Relaxed surfaces of SHf2O3 (P21/c)

Miller indices refer to the conventional cell with roughly a = 11.3 Å, b = 5.2 Å, c = 5.2 Å, beta = 94.4°. A slab's termination, or an adsorbate's site, needn't be the most stable one. Unless it was free, the lattice is the bulk crystal's, which may come from another functional.

A (100) slab (8 Hf, 12 O and 4 S atoms), relaxed in r2SCAN:
24
Lattice="5.1278 0 0 0 5.1363 0 0 0 24.8445" pbc="T T F"
S 1.409 2.733 7.39
S 3.973 4.971 7.39
Hf 3.81 2.687 8.64
Hf 1.247 5.017 8.64
O 2.506 1.183 9.704
O 5.07 1.385 9.704
O 2.68 3.794 10.015
O 0.116 3.911 10.015
Hf 3.888 0.175 11.013
Hf 1.324 2.393 11.013
O 0.525 0.798 12.056
O 3.089 1.77 12.056
O 1.214 3.366 12.788
O 3.778 4.339 12.788
Hf 2.979 2.743 13.831
Hf 0.415 4.961 13.831
O 4.187 1.226 14.83
O 1.623 1.343 14.83
O 4.361 3.752 15.14
O 1.797 3.953 15.14
Hf 3.057 0.119 16.205
Hf 0.493 2.449 16.205
S 0.33 0.165 17.455
S 2.894 2.403 17.455

A (011) slab (24 Hf, 36 O and 12 S atoms), relaxed in r2SCAN with the first 24 atoms held:
72
Lattice="7.2578 0 0 -0.5827 11.4774 0 0 0 24.6612" pbc="T T F"
O 3.202 5.806 11.124
O 0.246 7.891 11.234
O 4.02 8.125 11.248
Hf 5.795 9.244 11.298
S 2.746 0.487 11.432
Hf 2.1 9.241 11.365
S 6.306 0.483 11.5
O 0.919 2.711 11.502
Hf 6.473 3.999 11.568
O 4.55 2.938 11.658
Hf 2.634 3.988 11.777
O 5.728 5.75 12.224
O 0.923 4.989 12.437
Hf 4.017 6.751 12.884
O 2.101 7.801 13.003
Hf 0.178 6.74 13.094
O 5.732 8.028 13.159
S 0.345 10.256 13.161
S 3.905 10.252 13.229
Hf 4.551 1.498 13.296
Hf 0.856 1.495 13.363
O 2.631 2.614 13.413
O 6.405 2.848 13.427
O 3.449 4.933 13.537
O 4.595 3.551 7.123
O 3.916 9.177 7.155
O 0.357 9.006 7.317
O 6.863 6 7.435
S 6.323 0.708 7.855
S 2.788 0.822 7.876
Hf 5.738 9.626 7.915
Hf 2.155 9.738 7.949
O 0.951 3.309 8.052
Hf 2.952 4.081 8.068
Hf 6.267 4.244 8.079
O 2.295 5.987 8.343
O 4.605 5.121 9.025
Hf 0.389 6.882 8.995
O 5.686 7.96 9.215
O 2.135 8.207 9.399
Hf 0.892 1.749 9.502
Hf 3.818 6.859 9.519
O 6.204 2.857 9.723
Hf 4.559 1.525 9.811
O 2.892 3.041 9.781
S 3.976 10.427 9.762
S 0.3 10.474 9.771
O -0.087 5.219 9.908
O 6.738 5.52 14.753
S 2.675 0.312 14.899
S 6.351 0.265 14.89
O 3.759 7.698 14.88
O 0.447 7.882 14.938
Hf 2.092 9.214 14.85
Hf 2.833 3.88 15.143
Hf 5.759 8.99 15.16
O 4.516 2.532 15.262
O 0.965 2.779 15.446
O 2.046 5.618 15.636
Hf 6.262 3.857 15.666
O 4.356 4.752 16.318
Hf 0.384 6.495 16.582
Hf 3.699 6.658 16.593
O 5.7 7.43 16.609
Hf 4.496 1.001 16.713
Hf 0.913 1.113 16.746
S 3.863 9.917 16.785
S 0.328 10.032 16.806
O -0.212 4.739 17.226
O 6.294 1.733 17.345
O 2.735 1.562 17.506
O 2.056 7.188 17.538

A (11-1) slab (24 Hf, 36 O and 12 S atoms), relaxed in r2SCAN with the first 28 atoms held:
72
Lattice="7.2578 0 0 3.0402 11.8601 0 0 0 26.1672" pbc="T T F"
Hf 4.491 3.022 10.949
O 3.202 7.375 11.007
S 4.562 0.374 11.587
S 0.865 0.391 11.653
Hf 6.473 5.789 11.982
O 5.728 7.657 12.072
Hf 2.634 5.843 12.185
O 9.359 9.848 12.186
O 8.177 4.543 12.312
O 5.732 10.112 12.266
O 4.55 4.807 12.392
Hf 4.017 8.812 12.394
O 8.181 6.998 12.507
Hf 7.436 8.866 12.597
S 2.746 2.404 12.926
S 6.306 2.421 12.992
O 3.449 7.281 13.571
Hf 9.418 11.633 13.63
Hf 5.722 11.65 13.694
O 7.643 10.552 13.924
O 3.869 10.325 13.982
O 6.405 5.262 14.104
O 2.631 5.035 14.162
Hf 4.551 3.937 14.392
Hf 8.114 3.954 14.456
O 6.825 8.306 14.514
S 0.927 1.306 15.094
S 4.488 1.323 15.16
O 6.848 6.718 7.479
O 4.581 4.163 7.92
O 2.264 6.917 8.3
Hf 2.937 5.012 8.598
Hf 6.27 5.17 8.566
O 8.203 4.188 8.815
Hf 7.607 7.981 8.778
O 5.69 9.114 8.787
O 9.34 9.407 8.771
O 4.595 6.285 9.15
Hf 3.781 8.103 9.146
S 6.309 1.495 9.387
S 2.728 1.55 9.403
O 7.175 6.559 10.057
Hf 5.787 10.744 10.252
Hf 9.324 10.772 10.301
O 3.962 9.761 10.436
O 6.172 4.215 10.507
O 2.918 4.409 10.513
O 7.505 9.58 10.465
Hf 0.831 2.965 10.586
Hf 2.891 6.786 15.463
O 5.727 10.781 15.67
O 9.373 11.049 15.716
O 9.377 8.602 15.836
Hf 6.319 6.94 15.891
O 4.523 5.531 15.979
Hf 7.622 9.802 16.023
Hf 3.833 9.922 16.046
O 8.256 5.807 16.072
O 4.495 7.981 16.136
S 2.689 3.244 16.306
S 6.353 3.276 16.259
Hf 2.724 0.701 17.126
Hf 6.304 0.79 17.131
O 7.001 8.272 17.115
O 7.537 11.36 17.441
O 3.944 11.321 17.499
Hf 4.522 4.47 17.836
Hf 8.204 4.569 17.818
O 6.333 5.318 18.237
O 2.753 5.233 18.422
S 0.886 2.093 18.595
S 4.527 2.06 18.645

A (11-1) slab (24 Hf, 36 O and 12 S atoms), relaxed in r2SCAN with the first 28 atoms held:
72
Lattice="7.2578 0 0 3.0402 11.8601 0 0 0 25.3997" pbc="T T F"
O 4.02 9.621 10.827
O 7.504 9.393 10.885
O 2.782 4.33 11.007
O 6.266 4.103 11.066
Hf 0.929 3.005 11.295
Hf 4.491 3.022 11.359
O 3.202 7.375 11.418
S 4.562 0.374 11.997
S 0.865 0.391 12.063
Hf 6.473 5.789 12.392
O 5.728 7.657 12.482
Hf 2.634 5.843 12.595
O 9.359 9.848 12.597
O 8.177 4.543 12.723
O 5.732 10.112 12.677
O 4.55 4.807 12.803
Hf 4.017 8.812 12.805
O 8.181 6.998 12.918
Hf 7.436 8.866 13.007
S 2.746 2.404 13.336
S 6.306 2.421 13.402
O 3.449 7.281 13.982
Hf 9.418 11.633 14.04
Hf 5.722 11.65 14.105
O 7.643 10.552 14.334
O 3.869 10.325 14.392
O 6.405 5.262 14.514
O 2.631 5.035 14.573
O 6.373 2.262 7.187
O 2.748 2.829 7.485
O 6.892 6.49 7.892
Hf 0.891 1.948 8.09
Hf 4.614 1.873 8.067
S 4.032 11.358 8.384
S 7.556 11.235 8.464
O 2.192 6.532 8.779
Hf 2.848 4.685 8.959
O 4.689 3.632 9.078
Hf 6.326 5.1 9.109
O 8.126 3.838 9.171
Hf 7.585 7.893 9.163
O 5.678 8.717 9.195
O 9.359 9.01 9.197
O 4.517 5.998 9.337
Hf 3.765 7.899 9.554
S 2.726 1.533 10.038
S 6.366 1.46 10
Hf 5.803 10.618 10.384
O 7.142 6.404 10.459
Hf 9.342 10.669 10.498
Hf 4.567 3.986 14.901
O 6.767 8.252 14.941
Hf 8.106 4.038 15.015
S 0.885 1.263 15.362
S 4.503 1.335 15.4
Hf 2.886 6.756 15.846
O 9.392 8.657 16.063
O 4.55 5.645 16.203
O 8.23 5.939 16.205
Hf 6.324 6.763 16.237
O 5.783 10.817 16.229
Hf 7.583 9.555 16.29
O 9.22 11.024 16.322
Hf 3.803 9.971 16.441
O 4.459 8.124 16.621
S 6.353 3.421 16.936
S 2.619 3.298 17.016
Hf 2.72 0.848 17.31
Hf 6.255 0.922 17.333
O 7.016 8.166 17.508
O 3.903 11.826 17.915
O 4.495 0.533 18.213

A (101) slab (24 Hf, 36 O and 12 S atoms), relaxed in r2SCAN with the first 26 atoms held:
72
Lattice="5.1363 0 0 0 12.9159 0 0 0 28.1301" pbc="T T F"
Hf 2.521 2.434 11.529
Hf 2.615 7.019 12.051
O 3.822 8.779 12.501
O 3.347 11.957 12.465
S 5.088 6.035 12.554
Hf 4.988 0.317 12.68
O 1.214 8.619 12.701
O 3.782 2.016 13.154
Hf 2.42 10.317 13.175
S 2.52 4.6 13.301
O 1.253 1.855 13.354
O 0.779 11.593 13.389
Hf 0.047 3.616 13.804
Hf 5.089 8.201 14.326
O 4.357 0.223 14.741
S 2.616 7.217 14.829
O 3.883 9.961 14.776
Hf 2.717 1.499 14.955
O 1.354 9.8 14.976
O 3.923 3.197 15.429
Hf 0.149 11.499 15.45
O 1.315 3.037 15.629
S 0.048 5.781 15.576
O 1.789 12.775 15.665
Hf 2.521 4.797 16.079
Hf 2.615 9.382 16.601
O 3.499 9.389 7.597
S 5.093 3.665 7.79
Hf 2.538 4.655 7.985
O 1.309 6.34 8.076
O 3.774 6.275 8.055
Hf 4.787 10.753 8.307
Hf 2.562 7.957 8.617
O 3.817 12.544 8.553
S 2.503 2.213 8.769
O 0.95 9.303 8.831
O 1.108 12.265 8.878
Hf 0.019 1.124 9.263
Hf 5.115 5.894 9.622
O 4.085 10.52 10.124
O 3.909 7.608 10.189
Hf 2.622 12.102 10.3
S 2.613 4.856 10.402
O 1.385 7.444 10.409
O 3.909 0.798 10.873
Hf 0.204 9.099 10.923
S 0.038 3.422 11.001
O 1.298 0.677 11.072
O 1.649 10.506 11.149
O 3.487 1.31 16.981
S 5.099 8.394 17.129
O 3.838 11.139 17.058
Hf 4.932 2.717 17.207
O 1.227 11.018 17.257
O 3.752 4.372 17.721
S 2.523 6.96 17.728
Hf 2.515 12.63 17.83
O 1.227 4.208 17.942
O 1.051 1.296 18.006
Hf 0.021 5.922 18.508
Hf 5.117 10.692 18.867
O 4.186 2.513 19.299
O 4.029 12.467 19.252
S 2.633 9.603 19.361
Hf 2.574 3.86 19.513
O 1.319 12.188 19.577
Hf 0.349 1.063 19.823
O 1.362 5.541 20.075
O 3.827 5.476 20.054
Hf 2.599 7.161 20.145
S 0.044 8.151 20.34
O 1.637 2.427 20.533

A (30-2) slab (40 Hf, 60 O and 20 S atoms), relaxed in r2SCAN:
120
Lattice="5.1363 0 0 0 26.7241 0 0 0 25.8224" pbc="T T F"
O 0.178 7.387 7.47
O 2.39 20.749 7.47
S 2.456 13.197 7.88
S 0.112 26.559 7.88
Hf 5.031 12.222 8.019
Hf 2.674 25.584 8.019
O 3.792 10.54 8.062
O 1.132 10.562 8.091
O 1.436 23.924 8.091
O 3.913 23.902 8.062
Hf 5.027 8.967 8.648
Hf 2.678 22.329 8.648
Hf 0.151 5.813 8.71
Hf 2.417 19.175 8.71
S 2.696 1.325 8.87
O 1.172 3.946 8.897
S 5.008 14.687 8.87
O 1.396 17.308 8.897
O 3.922 4.296 9.093
O 3.783 17.658 9.093
Hf 5.097 2.449 9.501
Hf 2.607 15.811 9.501
O 1.869 6.267 9.637
O 0.699 19.629 9.637
Hf 2.465 10.981 9.663
Hf 0.103 24.343 9.663
O 4.454 7.174 9.86
O 3.251 20.536 9.86
O 1.254 9.184 10.203
O 1.315 22.546 10.203
O 3.757 9.421 10.304
O 3.948 22.783 10.304
S 5.107 11.962 10.423
S 2.597 25.324 10.423
Hf 2.458 4.37 10.535
Hf 0.11 17.732 10.535
Hf 2.677 7.643 10.872
Hf 5.027 21.005 10.872
S 0.025 0.017 11.061
O 1.38 2.622 11.119
S 2.543 13.379 11.061
O 1.188 15.984 11.119
O 3.902 2.834 11.21
O 3.802 16.196 11.21
Hf 2.672 1.008 11.587
Hf 5.033 14.37 11.587
O 0.701 4.898 11.807
O 3.231 5.805 11.804
O 1.867 18.26 11.807
O 4.474 19.167 11.804
Hf 5.121 9.706 12.042
Hf 2.583 23.068 12.042
O 1.235 7.896 12.442
O 1.333 21.258 12.442
S 2.458 10.676 12.503
S 0.11 24.038 12.503
O 3.853 8.112 12.551
O 3.852 21.474 12.551
Hf 0.217 3.136 12.883
Hf 4.919 6.273 12.94
Hf 2.351 16.498 12.883
Hf 2.785 19.635 12.94
O 1.284 1.297 13.271
S 5.026 12.095 13.319
O 1.285 14.659 13.271
S 2.678 25.457 13.319
O 3.902 1.513 13.38
O 3.803 14.876 13.38
Hf 2.553 13.065 13.781
Hf 0.015 26.427 13.781
O 1.906 3.604 14.018
O 4.435 4.511 14.015
O 0.662 16.966 14.018
O 3.27 17.873 14.015
Hf 2.465 8.401 14.235
Hf 0.103 21.763 14.235
O 1.234 6.575 14.613
O 1.334 19.937 14.613
O 3.756 6.788 14.704
O 3.948 20.15 14.704
S 5.111 9.392 14.761
S 2.593 22.754 14.761
Hf 2.459 1.766 14.95
Hf 0.109 15.128 14.95
Hf 2.678 5.039 15.288
Hf 5.026 18.401 15.288
S 2.539 10.809 15.399
S 0.029 24.172 15.399
O 1.189 13.35 15.519
O 1.38 26.712 15.519
O 3.883 0.225 15.62
O 3.822 13.587 15.62
O 0.683 2.235 15.962
O 1.886 15.597 15.962
O 3.267 3.142 16.185
Hf 5.033 11.79 16.16
O 4.437 16.504 16.185
Hf 2.671 25.152 16.16
Hf 0.039 6.96 16.322
Hf 2.529 20.322 16.322
O 1.215 5.113 16.729
O 1.354 18.475 16.729
O 3.964 5.463 16.926
O 3.741 18.825 16.926
S 2.44 8.084 16.952
S 0.128 21.446 16.952
Hf 4.985 3.596 17.113
Hf 2.719 16.958 17.113
Hf 0.11 0.442 17.174
Hf 2.459 13.804 17.174
O 3.7 12.209 17.732
O 4.004 25.571 17.732
Hf 2.463 10.549 17.804
O 1.224 12.231 17.761
Hf 0.106 23.911 17.804
O 1.345 25.593 17.761
S 5.024 9.575 17.942
S 2.68 22.937 17.942
O 4.958 2.022 18.352
O 2.746 15.384 18.352

A (41-2) slab (48 Hf, 72 O and 24 S atoms), relaxed in r2SCAN with the first 57 atoms held:
144
Lattice="11.4813 0 0 4.212 14.2334 0 0 0 26.9821" pbc="T T F"
Hf 8.754 6.863 11.645
O 5.278 8.208 11.729
Hf 10.57 13.363 11.661
S 1.675 2.705 11.924
O 6.884 5.735 11.891
O 12.679 5.719 11.869
O 8.884 12.132 11.878
O 14.499 12.169 11.929
S 3.972 0.721 11.959
O 10.116 8.476 12.092
Hf 12.938 10.691 12.096
Hf 10.94 4.246 12.153
Hf 13.929 14.068 12.618
Hf 11.931 7.622 12.676
O 3.272 9.837 12.679
S 7.501 1.375 12.848
S 5.204 3.359 12.813
O 10.371 6.144 12.843
O 4.504 6.182 12.894
O 6.504 12.578 12.88
O 12.19 12.594 12.902
O 8.109 10.105 13.042
Hf 2.818 4.951 13.111
Hf 4.634 11.45 13.126
Hf 1.763 0.489 13.508
Hf 4.158 8.223 13.493
O 12.164 9.568 13.577
O 2.288 7.095 13.739
O 8.083 7.079 13.717
O 4.288 13.491 13.725
S 10.858 2.081 13.806
S 8.56 4.064 13.771
O 9.903 13.529 13.776
O 5.52 9.836 13.94
Hf 8.343 12.051 13.943
Hf 6.345 5.606 14.001
Hf 5.121 1.194 14.466
Hf 7.335 8.982 14.523
O 10.158 11.197 14.527
S 2.906 2.735 14.695
S 12.09 4.719 14.66
O 5.775 7.504 14.69
O 11.39 7.542 14.741
O 13.39 13.938 14.728
O 7.595 13.954 14.75
O 3.514 11.465 14.89
Hf 9.703 6.31 14.958
Hf 11.52 12.81 14.974
Hf 11.044 9.583 15.34
Hf 8.648 1.849 15.356
O 7.569 10.928 15.424
O 6.962 0.618 15.573
O 1.096 0.655 15.623
S 3.965 5.424 15.619
O 3.488 8.439 15.564
O 9.174 8.455 15.586
S 6.262 3.441 15.653
O 10.063 6.123 7.549
O 12.268 9.368 8.143
S 15.123 14.134 8.225
O 10.557 2.828 8.296
Hf 10.81 7.707 8.484
O 12.625 6.933 8.775
Hf 8.966 1.61 8.913
O 8.19 3.523 9.02
Hf 9.835 4.734 8.971
S 2.882 0.776 9.076
O 2.375 3.586 9.117
S 9.691 12.708 9.097
O 4.096 9.895 9.243
Hf 11.353 10.949 9.197
O 5.876 7.455 9.333
O 9.998 9.478 9.303
Hf 13.826 8.744 9.394
Hf 0.754 2.13 9.477
S 6.357 1.45 9.948
Hf 1.886 5.402 9.921
Hf 3.596 12.039 9.929
O 5.646 4.314 10.03
O 10.112 6.738 10.019
O 3.292 7.009 9.96
O 13.379 10.831 9.958
O 11.539 4.326 10.071
O 7.426 10.811 10.1
S 12.783 13.588 10.143
Hf 5.956 9.232 10.172
Hf 4.036 2.847 10.375
Hf 5.1 6.264 10.732
O 7.833 8.431 10.845
Hf 7.089 12.693 10.812
S 0.663 0.013 11.043
O 9.084 4.799 10.985
O 5.244 11.386 10.982
S 9.916 2.005 11.083
Hf 7.283 3.649 11.074
O 3.464 4.804 11.077
O 12.807 8.685 11.134
Hf 9.085 10.043 11.194
O 11.058 11.03 11.184
Hf 15.241 13.441 15.771
O 12.4 11.247 15.867
Hf 13.247 6.89 15.951
S 7.521 6.062 16.437
O 4.587 1.053 16.529
Hf 12.13 2.536 16.501
S 9.782 4.105 16.453
O 12.718 8.953 16.453
Hf 14.39 10.361 16.477
O 5.567 12.609 16.508
O 10.308 1.09 16.644
O 6.854 8.786 16.719
O 10.185 12.789 16.664
Hf 6.988 14.19 16.736
Hf 4.97 7.718 16.808
Hf 4.077 3.22 17.22
Hf 6.574 10.921 17.182
O 4.774 9.902 17.272
O 14.497 12.391 17.292
O 7.965 2.041 17.423
O 10.393 9.727 17.416
O 2.371 1.787 17.546
Hf 8.709 8.339 17.609
Hf 6.312 0.6 17.663
S 1.643 4.637 17.653
S 11.013 6.873 17.662
O 7.653 12.617 17.864
O 12.376 13.927 17.885
Hf 7.294 3.992 18.065
S 2.809 7.526 18.32
Hf 9.633 11.861 18.291
O 5.658 2.514 18.38
S 5.174 5.314 18.445
Hf 12.179 9.273 18.381
O 8.142 10.156 18.425
O 11.273 2.537 18.478
O 13.738 10.434 18.486
Hf 9.568 1.361 18.588
Hf 10.544 4.477 18.699
Hf 13.211 12.466 18.837
O 9.897 13.63 19.113
O 11.479 11.21 19.182
O 8.978 3.255 19.335
S 8.583 6.133 19.315
O 14.085 13.996 19.766

A (31-2) slab (48 Hf, 72 O and 24 S atoms), relaxed in r2SCAN with the first 68 atoms held:
144
Lattice="11.4813 0 0 -2.6738 13.0053 0 0 0 28.7692" pbc="T T F"
Hf 8.648 1.015 11.824
Hf 8.343 11.314 11.875
O -1.578 12.8 11.92
O 4.288 12.771 11.864
O -0.092 6.737 12.025
O 5.775 6.707 11.969
Hf 7.335 8.193 12.014
Hf 9.703 5.487 12.065
S 6.262 2.548 12.345
O -1.324 10.386 12.332
S 3.965 4.517 12.593
O 3.514 10.599 12.729
O 4.582 0.065 12.92
O 10.268 0.078 12.944
Hf 0.526 1.577 12.872
Hf -0.437 8.673 12.907
Hf 1.749 6.009 13.038
O 3.488 7.508 12.967
O 9.174 7.521 12.991
Hf 0.038 11.919 13.003
O 7.569 9.992 13.182
S 9.791 3.07 13.318
S 7.494 5.038 13.566
O 0.925 10.205 13.579
Hf 4.053 2.099 13.846
O 2.367 0.849 13.886
O 7.981 0.879 13.942
Hf 3.747 12.398 13.897
O 1.179 7.791 13.991
O 6.794 7.821 14.046
Hf 2.74 9.277 14.035
Hf 5.108 6.571 14.086
S 1.667 3.632 14.367
O 5.562 11.47 14.353
S -0.631 5.6 14.614
O -1.082 11.683 14.751
O -0.013 1.149 14.942
Hf 7.411 2.66 14.894
Hf 6.449 9.756 14.929
O 5.673 1.162 14.966
O -1.108 8.592 14.988
O 4.578 8.605 15.013
Hf 6.924 13.003 15.025
Hf 8.635 7.093 15.06
O 2.973 11.076 15.204
S 5.196 4.153 15.34
S 2.899 6.122 15.587
O 7.81 11.289 15.601
Hf 1.825 0.476 15.919
O 9.252 1.933 15.908
Hf -0.543 3.182 15.868
O 3.386 1.963 15.963
O 8.065 8.875 16.013
Hf 0.512 7.655 16.108
O 2.198 8.904 16.068
Hf -1.856 10.361 16.057
S 8.552 4.716 16.389
O 0.967 12.554 16.375
S 6.255 6.684 16.636
O 5.804 12.767 16.773
Hf 2.816 3.744 16.916
Hf 5.002 1.081 17.047
O 1.077 2.245 16.988
O 6.873 2.233 16.964
O -0.017 9.688 17.034
O 5.778 9.675 17.01
Hf 1.853 10.84 16.951
Hf 4.04 8.177 17.082
S 9.864 1.914 7.54
O 9.369 4.681 7.972
O 7.522 11.018 7.981
O 8.024 8.14 8.12
Hf 7.832 3.307 8.436
S 1.775 2.345 8.547
O 1.271 8.475 8.665
O 7.044 5.161 8.944
Hf 8.729 6.477 8.925
Hf 8.961 9.739 8.871
O -0.451 11.007 8.932
Hf 7.136 12.636 8.933
O 1.188 5.201 8.972
Hf -0.42 3.808 9.091
S 7.503 0.834 9.281
S 5.237 2.879 9.335
O -1.309 8.023 9.337
Hf 1.343 10.135 9.696
O 4.476 5.77 9.914
Hf 0.475 7.132 9.891
O 2.909 11.661 9.913
O 8.874 11.83 9.855
Hf -0.884 12.891 9.912
Hf 2.796 4.372 10.041
O -1.112 5.624 10.038
O 3.348 9.219 10.203
S 10.882 1.52 10.445
S 8.609 3.431 10.715
O 8.191 9.514 10.696
Hf 6.214 4.93 10.844
O 6.428 11.863 10.809
Hf 5.205 0.475 10.877
O 8.053 6.473 10.901
O 0.722 12.136 10.901
O 2.251 6.449 11
Hf 4.076 7.502 10.966
Hf 4.481 10.783 10.979
O 0.687 8.959 11.144
S 2.99 1.999 11.314
O 5.562 9.073 11.339
S 0.656 3.942 11.6
S 0.6 5.186 17.312
O -1.707 12.168 17.282
S 9.825 7.197 17.538
O 3.165 12.401 17.61
O 10.237 3.018 17.908
Hf 8.592 1.564 18.035
Hf 6.476 4.347 17.954
Hf 7.426 8.764 18.003
O 3.595 9.971 17.968
Hf 5.042 11.535 18.134
O 9.154 9.873 18.154
O 5.018 2.889 18.495
S 4.017 5.634 18.457
O 10.419 0.631 18.628
O 3.47 0.924 18.562
S 1.768 7.737 18.659
Hf 0.321 2.174 18.927
O 2.191 3.234 18.864
Hf 9.708 4.922 18.867
O 8.031 3.518 19.029
Hf -0.352 9.376 19.03
O 6.941 10.695 19
O 1.029 10.932 18.992
Hf 8.708 11.83 18.993
O 7.82 0.189 19.23
S 7.458 6.413 19.421
Hf 1.561 5.206 19.798
O 1.064 0.476 19.863
Hf 0.228 12.642 19.921
O -0.098 3.877 19.966
Hf 3.716 2.691 20.069
O -1.218 10.956 20.116
S -0.528 6.699 20.434
O 2.837 4.235 21.006
O 3.636 1.023 21.134

A (22-1) slab (40 Hf, 60 O and 20 S atoms), relaxed in r2SCAN with the first 48 atoms held:
120
Lattice="11.4699 0 0 -3.0375 12.2157 0 0 0 26.8871" pbc="T T F"
S 6.166 11.571 11.698
O -1.006 4.161 11.809
O 5.313 4.964 11.794
Hf -1.857 8.62 11.831
Hf 5.841 3.025 11.904
Hf 7.192 6.016 11.93
O -0.234 7.163 11.866
O 5.576 7.412 11.87
Hf 3.42 0.421 12.003
O 7.457 1.629 11.964
O 1.797 1.877 11.968
O 7.72 4.076 12.04
O 2.568 4.88 12.025
S 3.829 9.685 12.136
Hf 9.15 2.72 12.732
S -1.905 11.204 12.695
Hf 1.543 8.252 12.829
O 5.101 1.275 12.923
O 10.947 1.499 12.994
O 8.971 6.747 12.994
O 3.346 6.971 13.065
Hf 3.867 12.21 13.16
Hf -0.702 5.527 13.257
S 7.315 9.258 13.294
O 0.728 4.171 13.949
S 1.581 10.777 13.853
O 5.879 3.367 13.964
O 6.651 6.369 14.02
O 0.991 6.618 14.025
Hf 5.028 7.826 13.985
O 2.872 0.835 14.119
O 8.682 1.083 14.123
Hf 1.256 2.231 14.058
Hf 2.607 5.222 14.085
O 3.135 3.282 14.194
O 9.453 4.086 14.179
Hf 7.267 11.842 14.158
S -0.756 8.891 14.29
S 4.98 10.41 14.849
Hf 4.565 1.926 14.886
Hf 8.428 7.458 14.984
O 0.517 0.481 15.078
O 6.362 0.705 15.149
O 4.386 5.953 15.149
O -1.239 6.177 15.22
Hf -0.718 11.416 15.314
Hf 6.183 4.733 15.412
S 2.73 8.465 15.449
O 7.745 5.461 7.403
O 5.458 2.743 7.691
S 1.619 11.164 7.881
Hf 7.015 3.917 8.377
O 8.724 2.923 8.742
O 6.871 8.228 8.658
O 1.069 8.498 8.749
Hf 8.193 6.773 8.834
S 5.011 10.971 8.848
Hf 4.805 1.432 8.988
Hf -0.432 10.057 8.979
O 9.984 5.744 9.304
S 2.439 0.378 9.495
O 3.545 4.942 9.635
O -1.337 8.254 9.584
O 4.312 8.077 9.696
Hf 2.8 9.434 9.699
O 0.561 2.522 9.799
Hf 10.463 3.809 9.808
O 0.809 4.982 9.758
O 7.09 5.4 9.839
Hf 0.272 6.939 9.844
S 8.587 10.634 9.816
O 6.479 2.424 9.903
Hf 8.083 1.063 10.034
Hf 6.163 8.98 10.291
Hf 2.295 3.688 10.493
O 9.791 1.953 10.74
S 2.712 11.93 10.654
O 4.067 2.374 10.759
O 2.069 7.538 10.882
O 7.995 7.63 10.866
Hf 0.171 0.872 11.044
Hf 3.904 6.352 11.017
S 0.442 10.069 11.233
S 8.464 10.019 15.917
Hf 8.109 1.361 16.123
O 1.186 2.684 16.093
O 7.863 5.827 16.099
Hf 0.351 6.992 16.114
O 9.746 0.063 16.19
O 7.483 3.319 16.225
O 2.085 5.743 16.226
O 4.807 3.351 16.342
Hf 2.876 10.973 16.335
O 4.21 0.383 16.41
S 6.179 8.108 16.364
Hf 9.441 4.467 16.519
O 9.817 2.488 16.629
Hf -0.084 1.2 17.13
Hf 3.857 6.603 17.076
O 1.731 0.032 17.173
O -0.168 5.187 17.205
S 0.569 9.9 17.157
O 4.453 11.999 17.334
Hf 6.201 10.557 17.391
Hf 1.396 3.918 17.625
S -1.689 7.834 17.58
O 5.668 5.484 17.684
Hf 7.552 6.579 18.051
S 3.933 9.238 18.122
O 2.883 2.506 18.181
Hf 4.624 3.51 18.277
O 8.617 5.013 18.325
O 7.835 11.712 18.33
Hf 3.448 0.562 18.353
O 3.191 5.065 18.358
Hf -1.975 10.51 18.371
O 0.272 2.588 18.509
O 5.071 1.707 18.932
S 7.392 8.983 19.218
O -0.689 11.532 19.49
